Relaxed structures: Fm-3m BaSe(100) on Pmc21 AlInN2(010) [wurtzite (10-10)]

5 cells of BaSe(100) on 6 of AlInN2(010), with [001] along [100]; the film is strained by −0.5% and −2.5% in the plane and +0.7% along its normal. The learned potential PET-MAD placed the film on the substrate, for up to three pairs of terminations. DFT then relaxed up to 6 Å on each side of the interface, with the rest of the substrate held and the rest of the film rigid, and the same atoms of each slab alone.

The interface (48 Al, 30 Ba, 48 In, 96 N and 30 Se atoms), relaxed in r2SCAN+rVV10:
252
Lattice="-6.5761 0 0 -3.288 -16.1045 0 0 0 53.76" pbc="T T F"
N -6.577 -12.97 6.756
N -3.288 -12.97 6.756
N -6.577 -7.602 6.756
N -3.289 -7.602 6.756
N -6.577 -2.234 6.756
N -3.288 -2.234 6.756
In -6.578 -10.935 6.914
In -3.29 -10.935 6.914
In -6.578 -5.567 6.914
In -3.29 -5.567 6.914
In -6.578 -0.199 6.914
In -3.29 -0.199 6.914
Al -8.22 -13.444 7.539
Al -4.932 -13.444 7.539
Al -8.22 -8.075 7.539
Al -4.932 -8.075 7.539
Al -4.932 -2.707 7.539
Al -1.644 -2.707 7.539
N -8.222 -15.322 7.778
N -4.934 -15.322 7.778
N -8.222 -9.954 7.778
N -4.934 -9.954 7.778
N -4.934 -4.585 7.778
N -1.646 -4.585 7.778
N -8.221 -12.629 9.304
N -4.933 -12.629 9.304
N -4.933 -7.261 9.304
N -1.645 -7.261 9.304
N -4.933 -1.893 9.304
N -1.645 -1.893 9.304
Al -8.22 -10.759 9.519
Al -4.932 -10.759 9.519
Al -4.932 -5.391 9.519
Al -1.644 -5.391 9.519
Al -4.932 -0.023 9.519
Al -1.644 -0.023 9.519
N -6.577 -15.595 10.334
N -3.289 -15.595 10.334
N -6.577 -10.227 10.334
N -3.289 -10.227 10.334
N -6.577 -4.859 10.334
N -3.289 -4.859 10.334
In -6.577 -13.411 10.398
In -3.289 -13.411 10.398
In -6.577 -8.043 10.398
In -3.289 -8.043 10.398
In -6.577 -2.675 10.398
In -3.289 -2.675 10.398
In -6.576 -10.74 12.429
In -3.288 -10.74 12.429
In -6.576 -5.372 12.429
In -3.288 -5.372 12.429
In -6.576 -0.004 12.429
In -3.288 -0.004 12.429
N -6.576 -12.922 12.508
N -3.288 -12.922 12.508
N -6.576 -7.554 12.508
N -3.288 -7.554 12.508
N -6.576 -2.185 12.508
N -3.288 -2.185 12.508
Al -8.22 -13.432 13.372
Al -4.932 -13.432 13.372
Al -8.22 -8.063 13.372
Al -4.932 -8.063 13.372
Al -4.932 -2.695 13.372
Al -1.644 -2.695 13.372
N -8.22 -15.308 13.524
N -4.932 -15.308 13.524
N -8.22 -9.94 13.524
N -4.932 -9.94 13.524
N -4.932 -4.572 13.524
N -1.644 -4.572 13.524
N -8.22 -12.624 15.068
N -4.932 -12.624 15.068
N -4.932 -7.256 15.068
N -1.644 -7.256 15.068
N -4.932 -1.888 15.068
N -1.644 -1.888 15.068
Al -8.22 -10.748 15.221
Al -4.932 -10.748 15.221
Al -4.932 -5.379 15.221
Al -1.644 -5.379 15.221
Al -4.932 -0.011 15.221
Al -1.644 -0.011 15.221
N -6.576 -15.606 16.084
N -3.288 -15.606 16.084
N -6.576 -10.238 16.084
N -3.288 -10.238 16.084
N -6.576 -4.87 16.084
N -3.288 -4.87 16.084
In -6.576 -13.425 16.164
In -3.288 -13.425 16.164
In -6.576 -8.056 16.164
In -3.288 -8.056 16.164
In -6.576 -2.688 16.164
In -3.288 -2.688 16.164
In -6.576 -10.74 18.191
In -3.288 -10.74 18.191
In -6.576 -5.372 18.191
In -3.288 -5.372 18.191
In -6.576 -0.004 18.191
In -3.288 -0.004 18.191
N -6.576 -12.922 18.271
N -3.288 -12.922 18.271
N -6.576 -7.554 18.271
N -3.288 -7.554 18.271
N -6.576 -2.185 18.271
N -3.288 -2.185 18.271
Al -8.22 -13.432 19.134
Al -4.932 -13.432 19.134
Al -8.22 -8.063 19.134
Al -4.932 -8.063 19.134
Al -4.932 -2.695 19.134
Al -1.644 -2.695 19.134
N -8.22 -15.308 19.287
N -4.932 -15.308 19.287
N -8.22 -9.94 19.287
N -4.932 -9.94 19.287
N -4.932 -4.572 19.287
N -1.644 -4.572 19.287
N -8.22 -12.624 20.83
N -4.932 -12.624 20.83
N -4.932 -7.256 20.83
N -1.644 -7.256 20.83
N -4.932 -1.888 20.83
N -1.644 -1.888 20.83
Al -8.22 -10.748 20.983
Al -4.932 -10.748 20.983
Al -4.932 -5.379 20.983
Al -1.644 -5.379 20.983
Al -4.932 -0.011 20.983
Al -1.644 -0.011 20.983
N -6.576 -15.606 21.846
N -3.288 -15.606 21.846
N -6.576 -10.238 21.846
N -3.288 -10.238 21.846
N -6.576 -4.87 21.846
N -3.288 -4.87 21.846
In -6.576 -13.425 21.926
In -3.288 -13.425 21.926
In -6.576 -8.056 21.926
In -3.288 -8.056 21.926
In -6.576 -2.688 21.926
In -3.288 -2.688 21.926
In -3.313 -10.737 23.948
In -6.572 -16.081 23.966
N -3.291 -12.915 24.011
In -6.564 -10.731 23.966
N -6.563 -7.555 24.05
N -3.305 -7.535 24.002
In -6.568 -5.361 23.974
In -3.31 -5.355 23.951
N -6.564 -2.191 24.046
N -3.3 -2.161 24.017
In -0.004 -0.009 23.968
N -6.569 -12.924 24.057
Al -1.68 -8.071 24.818
Al -1.672 -2.699 24.844
Al -8.249 -13.445 24.853
Al -4.896 -13.444 24.881
Al -4.896 -8.076 24.882
Al -4.903 -2.704 24.889
N -8.238 -9.941 24.995
N -1.661 -4.568 25.01
N -8.226 -15.316 25.06
N -4.927 -15.312 25.069
N -4.928 -9.949 25.084
N -4.928 -4.577 25.087
N -1.715 -7.26 26.514
N -8.295 -12.625 26.569
N -4.848 -12.643 26.63
N -4.867 -7.271 26.646
N -1.668 -1.9 26.551
Al -8.263 -10.738 26.722
Al -1.693 -5.388 26.736
N -4.909 -1.905 26.651
Al -4.938 -0.007 26.809
Al -1.638 -0.029 26.819
Al -4.911 -10.753 26.86
Al -4.906 -5.376 26.858
In -6.595 -13.522 27.345
In -6.62 -8.223 27.292
In -6.608 -2.939 27.366
N -6.63 -10.264 27.547
N -6.633 -4.987 27.548
N -3.293 -15.731 27.642
N -6.579 -15.575 27.64
N -3.262 -10.271 27.637
In -3.244 -13.632 27.692
In -3.228 -8.166 27.694
N -3.257 -4.847 27.66
In -3.25 -2.716 27.705
Ba -2.232 -10.923 30.165
Se -2.434 -1.612 30.21
Se -2.393 -7.809 30.32
Ba -2.206 -4.721 30.279
Ba -5.687 -1.152 30.274
Se -8.961 -14.012 30.417
Ba -5.654 -14.434 30.502
Se -5.53 -11.219 30.629
Ba -5.622 -7.775 30.638
Se -5.498 -4.427 30.691
Se -5.701 -1.268 33.649
Se -5.688 -14.358 33.747
Ba -5.638 -11.084 33.748
Ba -2.409 -1.466 33.699
Ba -8.971 -14.175 33.752
Se -2.343 -10.985 33.778
Se -5.667 -7.81 33.764
Ba -2.376 -7.822 33.8
Se -2.337 -4.644 33.794
Ba -5.634 -4.526 33.778
Se -8.952 -14.257 37.073
Ba -5.664 -14.257 37.073
Se -5.664 -11.036 37.073
Ba -2.376 -11.036 37.073
Ba -5.664 -7.815 37.073
Se -2.376 -7.815 37.073
Se -5.664 -4.594 37.073
Ba -2.376 -4.594 37.073
Ba -5.664 -1.373 37.073
Se -2.376 -1.373 37.073
Ba -8.952 -14.257 40.402
Se -5.664 -14.257 40.402
Ba -5.664 -11.036 40.402
Se -2.376 -11.036 40.402
Se -5.664 -7.815 40.402
Ba -2.376 -7.815 40.402
Ba -5.664 -4.594 40.402
Se -2.376 -4.594 40.402
Se -5.664 -1.373 40.402
Ba -2.376 -1.373 40.402
Se -8.95 -14.253 43.731
Ba -5.66 -14.254 43.735
Se -5.661 -11.032 43.731
Ba -2.372 -11.033 43.735
Ba -5.66 -7.812 43.735
Se -2.373 -7.811 43.731
Se -5.661 -4.59 43.731
Ba -2.372 -4.591 43.735
Ba -5.66 -1.37 43.735
Se -2.373 -1.369 43.731
Ba -8.949 -14.254 46.986
Se -5.66 -14.253 47.005
Ba -5.661 -11.033 46.986
Se -2.372 -11.032 47.005
Se -5.66 -7.812 47.005
Ba -2.373 -7.812 46.986
Ba -5.661 -4.592 46.986
Se -2.372 -4.591 47.005
Se -5.66 -1.37 47.005
Ba -2.373 -1.371 46.986

The strained slab of Fm-3m BaSe(100) alone (30 Ba and 30 Se atoms), relaxed in r2SCAN+rVV10:
60
Lattice="-6.5761 0 0 -3.288 -16.1045 0 0 0 30.24" pbc="T T F"
Se -8.958 -14.27 6.852
Ba -5.671 -14.271 6.872
Ba -2.383 -11.05 6.872
Se -5.67 -11.049 6.852
Ba -5.671 -7.829 6.872
Se -2.382 -7.828 6.852
Se -5.67 -4.607 6.852
Ba -2.383 -4.608 6.872
Ba -5.671 -1.387 6.872
Se -2.382 -1.387 6.852
Ba -8.961 -14.271 10.122
Se -5.673 -14.271 10.127
Ba -5.673 -11.05 10.122
Se -2.385 -11.05 10.127
Se -5.673 -7.829 10.127
Ba -2.385 -7.829 10.122
Ba -5.673 -4.609 10.122
Se -2.385 -4.608 10.127
Se -5.673 -1.387 10.127
Ba -2.385 -1.387 10.122
Se -8.963 -14.274 13.455
Ba -5.675 -14.274 13.455
Se -5.675 -11.053 13.455
Ba -2.386 -11.053 13.455
Ba -5.675 -7.832 13.455
Se -2.386 -7.832 13.455
Se -5.675 -4.611 13.455
Ba -2.386 -4.611 13.455
Ba -5.675 -1.39 13.455
Se -2.386 -1.39 13.455
Ba -8.963 -14.274 16.784
Se -5.675 -14.274 16.784
Ba -5.675 -11.053 16.784
Se -2.386 -11.053 16.784
Se -5.675 -7.832 16.784
Ba -2.386 -7.832 16.784
Ba -5.675 -4.611 16.784
Se -2.386 -4.611 16.784
Se -5.675 -1.39 16.784
Ba -2.386 -1.39 16.784
Se -8.96 -14.269 20.113
Ba -5.671 -14.27 20.117
Se -5.672 -11.049 20.113
Ba -2.383 -11.05 20.117
Ba -5.671 -7.829 20.117
Se -2.384 -7.828 20.113
Se -5.672 -4.607 20.113
Ba -2.383 -4.608 20.117
Ba -5.671 -1.387 20.117
Se -2.384 -1.386 20.113
Ba -8.96 -14.271 23.368
Se -5.67 -14.27 23.388
Ba -5.672 -11.05 23.368
Se -2.382 -11.049 23.388
Se -5.67 -7.828 23.388
Ba -2.384 -7.829 23.368
Ba -5.672 -4.608 23.368
Se -2.382 -4.607 23.388
Se -5.67 -1.386 23.388
Ba -2.383 -1.387 23.368
